Relaxed surfaces of Au3Y3Pd2 (P4/mmm)

Miller indices refer to the conventional cell with roughly a = 3.6 Å, c = 12.3 Å. A slab's termination, or an adsorbate's site, needn't be the most stable one. Unless it was free, the lattice is the bulk crystal's, which may come from another functional.

A (110) slab (9 Au, 6 Pd and 9 Y atoms), relaxed in RPBE:
24
Lattice="5.2347 0 0 0 12.7266 0 0 0 20.5347" pbc="T T F"
Y 2.617 1.859 7.662
Au 0 3.306 7.669
Y 0 6.363 7.699
Au 0 9.42 7.669
Y 2.617 10.868 7.662
Pd 2.617 4.833 7.826
Pd 2.617 7.893 7.826
Au 0 0 7.861
Au 2.617 0 10.267
Y 0 1.834 10.267
Au 2.617 3.26 10.267
Pd 0 4.906 10.267
Y 2.617 6.363 10.267
Pd 0 7.821 10.267
Au 2.617 9.467 10.267
Y 0 10.893 10.267
Au 0 0 12.674
Pd 2.617 4.833 12.709
Pd 2.617 7.893 12.709
Y 0 6.363 12.836
Y 2.617 1.859 12.873
Au 0 3.306 12.866
Au 0 9.42 12.866
Y 2.617 10.868 12.873

A (110) slab with CO added as an adsorbate (9 Au, 1 C, 1 O, 6 Pd and 9 Y atoms), relaxed in RPBE with the first 16 atoms held:
26
Lattice="5.2347 0 0 0 12.7266 0 0 0 20.5347" pbc="T T F"
Y 2.617 1.859 6.412
Au 0 3.306 6.419
Y 0 6.363 6.449
Au 0 9.42 6.419
Y 2.617 10.868 6.412
Au 0 0 6.611
Pd 2.617 4.833 6.576
Pd 2.617 7.893 6.576
Au 2.617 0 9.017
Y 0 1.834 9.017
Au 2.617 3.26 9.017
Pd 0 4.906 9.017
Y 2.617 6.363 9.017
Pd 0 7.821 9.017
Au 2.617 9.467 9.017
Y 0 10.893 9.017
Au 5.233 0 11.41
Y 2.617 1.839 11.633
Au 0 3.297 11.609
Pd 2.612 4.841 11.554
Y 0 6.363 11.553
Pd 2.612 7.885 11.554
Au 0 9.429 11.609
Y 2.617 10.887 11.633
C 2.631 6.363 12.937
O 2.667 6.363 14.134

A (110) slab with CO added as an adsorbate (9 Au, 1 C, 1 O, 6 Pd and 9 Y atoms), relaxed in RPBE with the first 16 atoms held:
26
Lattice="5.2347 0 0 0 12.7266 0 0 0 20.5347" pbc="T T F"
Y 2.617 1.859 6.412
Au 0 3.306 6.419
Y 0 6.363 6.449
Au 0 9.42 6.419
Y 2.617 10.868 6.412
Au 0 0 6.611
Pd 2.617 4.833 6.576
Pd 2.617 7.893 6.576
Au 2.617 0 9.017
Y 0 1.834 9.017
Au 2.617 3.26 9.017
Pd 0 4.906 9.017
Y 2.617 6.363 9.017
Pd 0 7.821 9.017
Au 2.617 9.467 9.017
Y 0 10.893 9.017
Au 0.037 0 11.42
Pd 2.79 4.785 11.485
Pd 2.79 7.942 11.485
Y 2.658 1.82 11.634
Au 0.047 3.268 11.604
Au 0.047 9.459 11.604
Y 2.659 10.907 11.634
Y 0.011 6.363 11.692
C 2.426 6.364 12.735
O 1.597 6.364 13.652

A (110) slab with CO added as an adsorbate (9 Au, 1 C, 1 O, 6 Pd and 9 Y atoms), relaxed in RPBE with the first 16 atoms held:
26
Lattice="5.2347 0 0 0 12.7266 0 0 0 20.5347" pbc="T T F"
Y 2.617 1.859 6.412
Au 0 3.306 6.419
Y 0 6.363 6.449
Au 0 9.42 6.419
Y 2.617 10.868 6.412
Au 0 0 6.611
Pd 2.617 4.833 6.576
Pd 2.617 7.893 6.576
Au 2.617 0 9.017
Y 0 1.834 9.017
Au 2.617 3.26 9.017
Pd 0 4.906 9.017
Y 2.617 6.363 9.017
Pd 0 7.821 9.017
Au 2.617 9.467 9.017
Y 0 10.893 9.017
Pd 2.617 7.87 11.434
Au 0 12.721 11.419
Au 0 3.279 11.535
Y 2.617 1.825 11.639
Y 0 6.377 11.571
Au 0 9.422 11.619
Y 2.617 10.865 11.631
Pd 2.617 4.774 11.759
C 2.617 4.514 13.661
O 2.616 4.598 14.825
